Relaxed crystal structures

Nd3Pt2 (R-3), relaxed in r2SCAN+rVV10:
{"group": "R-3", "cell": {"a": 8.925, "c": 16.993}, "sites": [["Nd", "3a", 0, 0, 0], ["Nd", "6c", 0, 0, 0.1993], ["Nd", "18f", 0.0113, 0.2564, 0.5919], ["Pt", "18f", 0.018, 0.6129, 0.5703]]}

Pt2Al3 (P-3m1), relaxed in r2SCAN+rVV10:
{"group": "P-3m1", "cell": {"a": 4.201, "c": 5.179}, "sites": [["Pt", "2d", "1/3", "2/3", 0.1658], ["Al", "1a", 0, 0, 0], ["Al", "2d", "1/3", "2/3", 0.6467]]}

Pt2Sn3 (P63/mmc), relaxed in r2SCAN+rVV10:
{"group": "P6_3/mmc", "cell": {"a": 4.35, "c": 13.01}, "sites": [["Pt", "4f", "1/3", "2/3", 0.143], ["Sn", "2b", 0, 0, 0.25], ["Sn", "4f", "1/3", "2/3", 0.571]]}
